Relaxed structures from a DFT study of In on W's site at the 1/2⟨111⟩ edge dislocation in W (Im-3m)

They can include metastable forms and reference structures, such as a clean host or a free molecule. Learned potentials proposed many of the starting structures, and made any amorphous part.

The defect in the dipole's cell (InW608), relaxed in PBEsol with the first 429 atoms held:
609
Lattice="39.8148 0 0 0.4843 31.2347 -2.5757 0 0 7.7272" pbc="T T T"
W 0.711 15.689 -1.291
W 3.355 15.82 -1.294
W 16.659 15.759 -1.286
W 6.01 15.929 -1.294
W 14.012 15.882 -1.284
W 8.679 15.984 -1.291
W 11.351 15.967 -1.287
W 27.293 19.743 -1.307
W 29.903 19.706 -1.28
W 32.508 19.807 -1.268
W 24.691 19.888 -1.308
W 22.074 20.048 -1.298
W 35.114 19.969 -1.275
W 37.748 20.111 -1.284
W 0.592 20.234 -1.29
W 19.429 20.182 -1.291
W 3.272 20.339 -1.292
W 16.762 20.297 -1.286
W 5.967 20.417 -1.292
W 11.377 20.444 -1.288
W 14.076 20.389 -1.286
W 8.672 20.455 -1.29
W 28.317 24.322 -1.302
W 25.301 24.433 -1.316
W 34.634 24.493 -1.264
W 22.467 24.559 -1.307
W 37.432 24.606 -1.277
W 0.388 24.712 -1.285
W 19.688 24.675 -1.297
W 3.152 24.807 -1.289
W 16.925 24.777 -1.291
W 5.909 24.88 -1.291
W 8.663 24.918 -1.29
W 11.415 24.911 -1.289
W 14.168 24.861 -1.289
W 28.538 28.661 -1.29
W 31.413 28.692 -1.287
W 25.661 28.755 -1.287
W 34.294 28.822 -1.287
W 22.781 28.905 -1.29
W 19.92 29.047 -1.291
W 37.164 28.962 -1.287
W 40.011 29.091 -1.287
W 3.028 29.21 -1.289
W 17.08 29.177 -1.29
W 5.849 29.31 -1.29
W 14.257 29.289 -1.29
W 8.653 29.368 -1.291
W 11.45 29.361 -1.29
W 31.744 24.36 -1.244
W 5.374 9.097 -0.057
W 7.901 9.272 -0.063
W 26.541 22.045 -0.076
W 0.574 0.068 -0.001
W 17.627 0.074 -0.002
W 3.426 0.197 -0.001
W 14.772 0.211 -0.003
W 6.273 0.311 -0.003
W 11.928 0.324 0
W 9.102 0.365 -0.002
W 37.372 4.295 -0.003
W 0.37 4.408 -0.006
W 3.21 4.536 -0.01
W 14.991 4.553 0.006
W 6.105 4.687 -0.01
W 12.079 4.715 -0.001
W 9.093 4.819 0
W 37.193 8.722 -0.002
W 39.901 8.827 -0.008
W 2.76 8.949 -0.023
W 10.375 9.293 0.041
W 37.052 13.234 0.002
W 39.701 13.363 0
W 2.523 13.502 -0.004
W 5.157 13.643 -0.005
W 7.801 13.742 -0.004
W 13.098 13.666 0.002
W 10.452 13.753 0
W 34.318 17.644 0.003
W 36.952 17.787 0.001
W 18.472 17.949 0.001
W 39.592 17.923 -0.003
W 2.43 18.047 -0.005
W 5.097 18.148 -0.005
W 15.82 18.071 0.002
W 7.779 18.21 -0.003
W 10.468 18.217 0
W 13.151 18.166 0.002
W 29.042 21.943 -0.008
W 23.981 22.227 -0.038
W 34.084 22.199 0.041
W 36.724 22.337 0.015
W 21.334 22.366 -0.014
W 18.644 22.481 -0.005
W 39.41 22.452 0.003
W 2.308 22.552 -0.002
W 5.031 22.632 -0.004
W 15.933 22.578 -0.001
W 7.758 22.681 -0.003
W 10.486 22.687 -0.001
W 13.212 22.651 0
W 27.516 26.477 0.012
W 30.499 26.459 -0.01
W 24.566 26.638 -0.007
W 33.462 26.607 0.008
W 21.699 26.785 -0.009
W 36.336 26.751 0.008
W 18.875 26.91 -0.005
W 39.164 26.873 0.003
W 2.158 26.983 0
W 16.072 27.02 -0.002
W 4.952 27.076 -0.002
W 7.733 27.134 -0.003
W 10.508 27.145 -0.002
W 13.285 27.104 -0.001
W 33.269 30.965 0
W 36.119 31.087 -0.002
W 38.972 31.217 -0.001
W 12.895 9.13 0.063
W 31.534 22.019 0.076
W 7.845 6.914 1.249
W 36.509 2.071 1.286
W 39.346 2.193 1.285
W 2.385 2.325 1.284
W 13.895 2.44 1.286
W 5.261 2.468 1.286
W 8.141 2.579 1.282
W 11.014 2.568 1.288
W 36.365 6.465 1.286
W 39.13 6.564 1.281
W 2.091 6.674 1.271
W 4.908 6.789 1.259
W 14.248 6.765 1.31
W 11.331 6.902 1.325
W 36.219 10.936 1.29
W 38.894 11.047 1.287
W 1.731 11.175 1.279
W 4.355 11.326 1.27
W 14.775 11.3 1.302
W 6.958 11.479 1.267
W 9.565 11.543 1.288
W 12.173 11.461 1.306
W 36.124 15.464 1.291
W 38.766 15.598 1.287
W 1.592 15.734 1.284
W 14.896 15.844 1.292
W 4.239 15.86 1.281
W 12.24 15.945 1.29
W 6.899 15.955 1.283
W 9.57 15.986 1.287
W 28.16 19.714 1.275
W 30.771 19.728 1.302
W 25.556 19.831 1.266
W 33.374 19.86 1.307
W 22.949 19.998 1.275
W 35.988 20.02 1.298
W 20.313 20.139 1.283
W 38.631 20.154 1.289
W 1.483 20.271 1.284
W 17.653 20.261 1.288
W 4.169 20.369 1.283
W 6.868 20.435 1.285
W 12.278 20.431 1.289
W 14.973 20.361 1.29
W 9.574 20.457 1.287
W 29.625 24.324 1.299
W 26.275 24.381 1.25
W 32.724 24.407 1.321
W 23.402 24.52 1.266
W 35.573 24.531 1.308
W 20.612 24.637 1.277
W 38.357 24.643 1.295
W 1.309 24.746 1.289
W 17.845 24.745 1.283
W 4.072 24.835 1.286
W 15.086 24.836 1.286
W 6.828 24.898 1.285
W 9.58 24.921 1.286
W 12.332 24.899 1.287
W 26.622 28.713 1.289
W 29.496 28.659 1.29
W 32.372 28.73 1.287
W 23.739 28.855 1.287
W 35.253 28.87 1.289
W 20.871 29.001 1.285
W 38.115 29.006 1.289
W 1.141 29.131 1.288
W 18.025 29.135 1.285
W 3.97 29.246 1.286
W 6.786 29.336 1.285
W 12.383 29.343 1.285
W 15.196 29.255 1.286
W 9.586 29.374 1.285
W 3.644 8.994 2.544
W 6.228 9.16 2.504
W 8.746 9.3 2.54
W 27.375 21.99 2.507
W 24.843 22.174 2.525
W 18.579 0.028 2.575
W 1.525 0.112 2.575
W 4.377 0.238 2.574
W 15.724 0.166 2.573
W 7.218 0.338 2.571
W 12.874 0.291 2.574
W 10.042 0.362 2.574
W 35.505 4.226 2.575
W 38.308 4.331 2.572
W 1.313 4.449 2.568
W 4.167 4.583 2.566
W 7.089 4.737 2.574
W 13.058 4.661 2.581
W 10.076 4.81 2.566
W 38.098 8.755 2.572
W 0.982 8.865 2.564
W 13.754 9.07 2.625
W 11.222 9.255 2.642
W 37.936 13.276 2.577
W 0.766 13.408 2.574
W 3.401 13.55 2.571
W 13.976 13.623 2.578
W 6.037 13.683 2.571
W 11.336 13.732 2.577
W 8.685 13.758 2.573
W 32.56 17.559 2.578
W 35.196 17.692 2.578
W 37.831 17.834 2.575
W 19.353 17.905 2.576
W 0.66 17.966 2.572
W 16.705 18.033 2.577
W 3.317 18.084 2.57
W 14.043 18.138 2.578
W 5.99 18.174 2.571
W 8.675 18.219 2.573
W 11.364 18.205 2.576
W 29.852 21.943 2.608
W 32.369 22.081 2.645
W 34.953 22.248 2.605
W 22.222 22.323 2.556
W 19.544 22.444 2.569
W 37.614 22.377 2.585
W 0.498 22.487 2.577
W 16.838 22.548 2.574
W 3.215 22.581 2.572
W 14.12 22.63 2.576
W 5.939 22.653 2.572
W 8.667 22.688 2.573
W 11.395 22.68 2.575
W 28.518 26.434 2.583
W 31.505 26.505 2.575
W 25.536 26.583 2.568
W 22.649 26.739 2.566
W 34.427 26.659 2.583
W 37.282 26.793 2.581
W 19.814 26.871 2.57
W 40.102 26.911 2.577
W 3.09 27.016 2.574
W 17.005 26.986 2.572
W 5.88 27.1 2.573
W 8.658 27.144 2.573
W 11.433 27.137 2.574
W 14.212 27.08 2.574
W 34.218 31.004 2.575
W 37.07 31.13 2.574
W 3.022 6.712 3.841
W 5.87 6.835 3.829
W 5.223 11.382 3.842
W 7.826 11.514 3.846
W 26.424 19.783 3.842
W 23.821 19.945 3.847
W 27.263 24.342 3.824
W 24.346 24.479 3.839
W 21.538 24.598 3.849
W 34.625 1.996 3.863
W 37.454 2.111 3.861
W 0.48 2.236 3.86
W 3.342 2.372 3.86
W 14.856 2.39 3.862
W 6.223 2.512 3.862
W 11.973 2.532 3.86
W 9.099 2.584 3.859
W 37.286 6.497 3.86
W 0.238 6.599 3.854
W 8.96 6.919 3.85
W 12.319 6.864 3.899
W 37.113 10.971 3.865
W 39.78 11.088 3.86
W 2.609 11.222 3.852
W 13.041 11.413 3.883
W 10.437 11.53 3.874
W 34.358 15.382 3.868
W 37.005 15.508 3.865
W 39.646 15.643 3.862
W 2.473 15.778 3.858
W 15.778 15.802 3.867
W 5.124 15.897 3.857
W 13.127 15.916 3.867
W 7.788 15.974 3.86
W 10.46 15.981 3.864
W 29.031 19.7 3.86
W 31.639 19.763 3.882
W 34.242 19.916 3.879
W 21.195 20.095 3.856
W 36.866 20.067 3.87
W 18.542 20.222 3.863
W 39.518 20.195 3.863
W 2.377 20.306 3.859
W 15.868 20.331 3.865
W 5.068 20.395 3.859
W 7.77 20.447 3.861
W 13.178 20.412 3.865
W 10.476 20.453 3.863
W 30.748 24.329 3.899
W 33.686 24.453 3.89
W 36.505 24.568 3.879
W 18.767 24.71 3.857
W 39.28 24.678 3.868
W 2.231 24.778 3.863
W 16.005 24.808 3.861
W 4.99 24.859 3.861
W 7.746 24.911 3.861
W 10.498 24.919 3.862
W 13.25 24.882 3.862
W 27.58 28.676 3.862
W 30.454 28.664 3.868
W 24.7 28.804 3.863
W 33.333 28.774 3.864
W 36.209 28.917 3.865
W 21.824 28.954 3.861
W 39.063 29.049 3.864
W 18.971 29.092 3.86
W 2.086 29.171 3.863
W 16.137 29.217 3.861
W 4.91 29.28 3.861
W 13.319 29.319 3.861
W 7.72 29.356 3.861
W 10.518 29.371 3.861
W 16.676 0.12 5.149
W 5.325 0.277 5.149
W 13.822 0.253 5.149
W 8.161 0.356 5.148
W 36.438 4.259 5.149
W 39.246 4.369 5.146
W 2.259 4.491 5.142
W 5.133 4.634 5.141
W 11.078 4.768 5.137
W 39.001 8.79 5.146
W 1.873 8.905 5.135
W 4.513 9.043 5.108
W 7.064 9.223 5.073
W 1.645 13.455 5.149
W 4.278 13.598 5.146
W 6.918 13.717 5.147
W 38.711 17.879 5.149
W 1.544 18.008 5.147
W 4.206 18.118 5.146
W 6.884 18.195 5.147
W 28.222 21.951 5.107
W 25.703 22.115 5.086
W 23.107 22.277 5.124
W 20.442 22.406 5.141
W 17.742 22.515 5.148
W 4.122 22.608 5.147
W 6.848 22.669 5.148
W 29.501 26.424 5.149
W 23.604 26.691 5.143
W 20.755 26.829 5.144
W 17.939 26.949 5.147
W 6.806 27.119 5.148
W 9.583 27.148 5.149
W 15.141 27.052 5.149
W 39.438 0.025 5.15
W 2.475 0.155 5.151
W 10.984 0.347 5.151
W 14.028 4.606 5.156
W 8.095 4.783 5.159
W 12.057 9.2 5.225
W 9.556 9.3 5.156
W 36.167 13.195 5.154
W 38.819 13.319 5.152
W 14.854 13.577 5.154
W 12.218 13.703 5.154
W 9.568 13.762 5.15
W 33.439 17.599 5.154
W 36.074 17.739 5.153
W 17.589 17.992 5.153
W 14.932 18.106 5.154
W 9.572 18.221 5.15
W 12.259 18.189 5.153
W 30.696 21.97 5.212
W 33.223 22.145 5.207
W 35.836 22.293 5.172
W 38.511 22.415 5.157
W 1.403 22.52 5.151
W 15.027 22.606 5.151
W 9.577 22.69 5.15
W 12.304 22.668 5.151
W 26.515 26.529 5.15
W 32.489 26.555 5.159
W 35.384 26.706 5.16
W 38.225 26.834 5.155
W 1.223 26.947 5.152
W 4.022 27.047 5.15
W 12.358 27.123 5.15
W 32.322 30.931 5.152
W 35.168 31.045 5.15
W 38.021 31.173 5.15
W 35.567 2.032 6.438
W 38.399 2.151 6.436
W 1.431 2.28 6.436
W 15.814 2.339 6.439
W 4.301 2.42 6.437
W 12.933 2.49 6.436
W 7.182 2.55 6.436
W 10.057 2.582 6.439
W 38.208 6.53 6.435
W 1.163 6.636 6.426
W 3.961 6.749 6.413
W 6.849 6.882 6.393
W 38.005 11.008 6.439
W 0.849 11.131 6.433
W 3.483 11.273 6.424
W 6.089 11.435 6.417
W 8.694 11.537 6.429
W 35.241 15.422 6.443
W 37.886 15.553 6.44
W 13.293 6.811 6.466
W 10.273 6.922 6.451
W 13.906 11.357 6.457
W 11.304 11.501 6.455
W 19.297 15.623 -1.288
W 26.244 4.111 0.004
W 29.01 4.097 -0.001
W 31.792 4.121 0.002
W 23.45 4.183 0.005
W 34.574 4.195 0
W 20.655 4.293 0.002
W 17.839 4.414 0.005
W 23.577 8.639 -0.025
W 29.026 8.553 0.014
W 31.752 8.574 0.001
W 34.476 8.634 0.003
W 20.847 8.729 0.006
W 18.152 8.838 0.005
W 15.487 8.968 0.027
W 29.02 13.02 -0.002
W 23.661 13.146 -0.003
W 26.343 13.064 0
W 31.714 13.05 0.003
W 34.39 13.125 0.003
W 21.005 13.254 -0.004
W 18.362 13.385 -0.002
W 15.73 13.528 0.002
W 26.378 17.543 -0.005
W 29.029 17.482 -0.001
W 31.68 17.526 0.003
W 23.742 17.669 -0.004
W 21.11 17.815 -0.002
W 27.612 30.894 -0.002
W 30.437 30.884 0.002
W 24.773 30.989 0.002
W 21.918 31.123 0.001
W 26.321 8.573 0.053
W 25.276 1.924 1.289
W 28.082 1.865 1.286
W 30.877 1.886 1.287
W 22.453 2.02 1.291
W 33.686 1.961 1.288
W 19.622 2.152 1.29
W 16.769 2.289 1.288
W 25.347 6.349 1.289
W 28.111 6.318 1.286
W 30.854 6.331 1.289
W 22.58 6.43 1.291
W 33.607 6.383 1.289
W 19.826 6.532 1.292
W 17.056 6.646 1.3
W 25.418 10.844 1.283
W 28.129 10.796 1.284
W 30.829 10.797 1.289
W 33.53 10.848 1.291
W 22.719 10.921 1.286
W 20.051 11.023 1.286
W 17.4 11.15 1.293
W 25.47 15.329 1.282
W 28.139 15.269 1.283
W 30.809 15.271 1.288
W 33.474 15.347 1.292
W 22.815 15.448 1.283
W 20.176 15.578 1.287
W 17.538 15.714 1.29
W 24.449 8.615 2.522
W 27.168 4.097 2.573
W 29.94 4.096 2.577
W 32.718 4.142 2.577
W 24.378 4.154 2.573
W 21.595 4.261 2.579
W 18.778 4.372 2.578
W 15.946 4.505 2.583
W 27.194 8.563 2.598
W 29.936 8.556 2.572
W 32.659 8.591 2.581
W 21.752 8.697 2.562
W 35.383 8.661 2.576
W 19.049 8.8 2.581
W 16.373 8.922 2.592
W 27.235 13.047 2.569
W 29.922 13.026 2.577
W 24.548 13.115 2.567
W 32.608 13.07 2.578
W 21.893 13.209 2.572
W 35.28 13.159 2.579
W 19.242 13.342 2.572
W 16.608 13.479 2.577
W 27.261 17.513 2.571
W 29.914 17.487 2.577
W 24.621 17.623 2.571
W 21.989 17.766 2.573
W 28.554 30.88 2.576
W 31.378 30.904 2.579
W 25.721 30.95 2.576
W 22.87 31.077 2.578
W 20.016 31.216 2.575
W 26.288 6.288 3.835
W 26.336 10.867 3.831
W 26.213 1.898 3.864
W 29.011 1.867 3.863
W 31.811 1.905 3.863
W 23.397 1.985 3.865
W 20.567 2.108 3.866
W 17.723 2.243 3.865
W 29.027 6.317 3.862
W 31.772 6.345 3.865
W 23.519 6.419 3.871
W 34.527 6.407 3.864
W 20.741 6.493 3.863
W 17.982 6.608 3.873
W 15.191 6.723 3.883
W 29.031 10.791 3.86
W 31.73 10.809 3.866
W 23.629 10.875 3.864
W 34.429 10.875 3.866
W 20.936 10.992 3.857
W 18.28 11.104 3.867
W 15.647 11.248 3.874
W 26.357 15.302 3.858
W 29.027 15.258 3.861
W 31.699 15.289 3.866
W 23.699 15.405 3.858
W 21.055 15.533 3.861
W 18.418 15.669 3.864
W 22.517 4.217 5.149
W 22.596 8.669 5.144
W 25.444 13.092 5.146
W 22.771 13.184 5.144
W 20.123 13.297 5.148
W 28.145 17.492 5.149
W 25.499 17.579 5.147
W 22.865 17.717 5.147
W 26.666 30.918 5.15
W 25.312 4.125 5.152
W 28.096 4.089 5.156
W 30.865 4.107 5.154
W 33.645 4.167 5.152
W 19.718 4.332 5.153
W 16.895 4.459 5.158
In 25.386 8.588 5.152
W 28.18 8.555 5.158
W 30.849 8.562 5.156
W 33.573 8.611 5.153
W 36.288 8.691 5.152
W 19.941 8.763 5.151
W 17.255 8.878 5.164
W 14.616 9.018 5.187
W 28.132 13.035 5.153
W 30.818 13.034 5.153
W 33.5 13.095 5.154
W 17.485 13.432 5.151
W 30.796 17.5 5.153
W 20.232 17.86 5.151
W 29.494 30.876 5.152
W 23.822 31.031 5.153
W 20.965 31.168 5.151
W 27.148 1.878 6.439
W 29.946 1.872 6.439
W 32.748 1.932 6.439
W 24.338 1.953 6.441
W 21.514 2.066 6.442
W 18.674 2.196 6.442
W 27.176 6.34 6.435
W 29.944 6.317 6.444
W 32.69 6.363 6.44
W 35.446 6.434 6.439
W 21.661 6.463 6.444
W 18.905 6.569 6.446
W 27.21 10.788 6.431
W 29.931 10.796 6.443
W 32.631 10.825 6.441
W 35.325 10.905 6.442
W 21.825 10.953 6.438
W 19.164 11.063 6.439
W 16.52 11.197 6.448
W 27.247 15.28 6.435
W 29.92 15.261 6.439
W 32.587 15.315 6.443
W 24.584 15.365 6.434
W 21.937 15.487 6.436
W 24.406 6.327 6.471
W 16.125 6.685 6.456
W 24.499 10.91 6.462

The defect in the perfect supercell (InW215), relaxed in PBEsol with the first 40 atoms held:
216
Lattice="21.8559 0 0 10.9279 20.0759 3.8636 0 0 7.7272" pbc="T T T"
W 13.66 0 0
W 14.571 0 2.576
W 14.571 8.923 2.576
W 9.107 13.384 2.576
W 11.839 13.384 2.576
W 14.571 13.384 2.576
W 17.303 13.384 2.576
W 13.66 2.231 3.864
W 13.66 6.692 3.864
W 13.66 11.153 3.864
W 21.856 15.615 3.864
W 24.588 15.615 3.864
W 27.32 15.615 3.864
W 12.749 0 5.152
W 12.749 8.923 5.152
W 10.017 13.384 5.152
W 12.749 13.384 5.152
W 15.481 13.384 5.152
W 18.213 13.384 5.152
W 23.677 17.845 5.152
W 26.409 17.845 5.152
W 11.839 11.153 6.439
W 14.571 11.153 6.439
W 20.035 15.615 6.439
W 22.767 15.615 6.439
W 25.499 15.615 6.439
W 28.231 15.615 6.439
W 13.66 8.923 7.727
W 10.928 13.384 7.727
W 13.66 13.384 7.727
W 16.392 13.384 7.727
W 24.588 17.845 7.727
W 12.749 11.153 9.015
W 15.481 11.153 9.015
W 20.945 15.615 9.015
W 23.677 15.615 9.015
W 26.409 15.615 9.015
W 29.141 15.615 9.015
W 22.767 17.845 10.303
W 25.499 17.845 10.303
W 8.198 -0.002 0.001
W 10.93 -0.001 0.001
W 16.392 0 0
W 19.123 0 0
W 1.801 2.171 1.321
W 4.546 2.24 1.286
W 7.295 2.222 1.294
W 10.019 2.231 1.288
W 12.751 2.23 1.289
W 15.479 2.231 1.288
W 18.212 2.231 1.288
W 20.939 2.228 1.29
W 7.295 6.698 1.293
W 10.02 6.691 1.288
W 12.751 6.693 1.289
W 15.479 6.693 1.288
W 20.936 6.697 1.289
W 23.655 6.747 1.316
W 6.372 0.002 2.577
W 11.84 0 2.576
W 17.302 0 2.576
W 20.033 -0.002 2.576
W 3.673 4.461 2.633
W 6.381 4.462 2.59
W 9.111 4.461 2.577
W 11.841 4.461 2.577
W 14.57 4.462 2.577
W 17.301 4.461 2.572
W 20.028 4.463 2.58
W 22.775 4.461 2.552
W 6.372 8.921 2.575
W 9.109 8.925 2.578
W 11.839 8.923 2.576
W 17.301 8.924 2.576
W 20.032 8.926 2.574
W 22.762 8.932 2.577
W 25.504 8.932 2.579
W 22.766 13.386 2.576
W 28.231 13.384 2.576
W 2.732 2.219 3.866
W 5.475 2.224 3.864
W 8.199 2.23 3.865
W 10.93 2.231 3.865
W 16.391 2.231 3.864
W 19.122 2.231 3.864
W 21.846 2.224 3.868
W 5.475 6.7 3.861
W 8.198 6.692 3.865
W 10.93 6.692 3.865
W 16.391 6.692 3.863
W 19.121 6.693 3.863
W 21.845 6.7 3.864
W 24.589 6.704 3.863
W 8.197 11.154 3.863
W 10.929 11.154 3.864
W 16.39 11.154 3.863
W 19.123 11.155 3.864
W 21.852 11.162 3.866
W 24.587 11.155 3.863
W 27.323 11.161 3.861
W 10.928 15.614 3.864
W 13.66 15.612 3.864
W 16.392 15.613 3.865
W 19.123 15.614 3.865
W 30.052 15.614 3.863
W 13.66 20.061 3.865
W 16.398 20.067 3.87
W 7.293 4.46 5.149
W 20.94 4.462 5.139
W 23.648 4.463 5.096
W 18.211 8.926 5.149
W 23.67 8.933 5.146
W 26.413 8.932 5.149
W 10.02 -0.001 5.152
W 15.481 0 5.152
W 18.212 -0.002 5.15
W 20.949 0.003 5.153
W 4.546 4.463 5.177
W 10.02 4.462 5.156
W 12.751 4.461 5.151
W 15.48 4.462 5.151
W 18.21 4.462 5.151
W 7.287 8.925 5.153
W 10.019 8.923 5.152
W 15.481 8.923 5.152
W 20.949 8.921 5.151
W 7.287 13.386 5.152
W 20.945 13.385 5.151
W 23.679 13.388 5.152
W 26.41 13.387 5.15
W 10.017 17.843 5.154
W 12.75 17.843 5.154
W 15.483 17.841 5.152
W 18.217 17.844 5.152
W 20.947 17.845 5.152
W 29.14 17.845 5.152
W 3.665 2.176 6.412
W 6.385 2.226 6.439
W 9.11 2.23 6.441
W 11.841 2.23 6.44
W 14.569 2.23 6.439
W 17.3 2.232 6.441
W 20.026 2.225 6.435
W 22.776 2.241 6.447
W 6.382 6.696 6.439
W 9.108 6.692 6.441
W 11.841 6.692 6.44
W 14.569 6.693 6.439
W 17.302 6.692 6.44
W 20.026 6.702 6.434
W 22.775 6.684 6.443
W 25.52 6.752 6.408
W 6.375 11.156 6.437
W 9.108 11.155 6.439
W 17.302 11.154 6.439
W 20.031 11.155 6.44
W 22.765 11.158 6.44
W 25.499 11.156 6.438
W 9.105 15.613 6.439
W 11.838 15.612 6.441
W 14.569 15.611 6.439
W 17.303 15.614 6.44
W 11.836 20.067 6.444
W 14.579 20.067 6.446
W 20.037 20.073 6.442
In 2.733 4.462 7.728
W 5.536 4.459 7.737
W 8.207 4.461 7.732
W 10.935 4.461 7.728
W 13.66 4.462 7.728
W 16.386 4.462 7.727
W 19.114 4.462 7.724
W 21.785 4.465 7.719
W 5.471 8.931 7.731
W 8.197 8.923 7.729
W 10.929 8.923 7.728
W 16.391 8.924 7.727
W 19.122 8.925 7.726
W 21.85 8.932 7.722
W 24.588 8.938 7.727
W 8.196 13.384 7.728
W 19.125 13.384 7.726
W 21.856 13.386 7.727
W 24.588 13.387 7.727
W 27.32 13.385 7.727
W 10.925 17.838 7.731
W 13.661 17.844 7.729
W 16.397 17.837 7.726
W 19.126 17.844 7.727
W 21.858 17.845 7.728
W 27.319 17.845 7.727
W 30.051 17.845 7.729
W 4.545 6.683 9.009
W 18.211 6.693 9.015
W 7.288 11.155 9.014
W 10.018 11.153 9.016
W 18.211 11.155 9.015
W 20.945 11.155 9.016
W 23.677 11.157 9.015
W 26.411 11.158 9.014
W 10.017 15.614 9.015
W 12.75 15.612 9.017
W 15.482 15.613 9.016
W 18.214 15.613 9.017
W 12.744 20.067 9.013
W 15.486 20.067 9.015
W 18.216 20.073 9.018
W 20.034 13.387 10.302
W 25.498 13.387 10.302
W 11.837 17.841 10.305
W 14.571 17.842 10.304
W 17.304 17.843 10.303
W 20.037 17.844 10.303
W 28.23 17.846 10.303
W 30.96 17.844 10.305
W 10.921 20.067 11.588
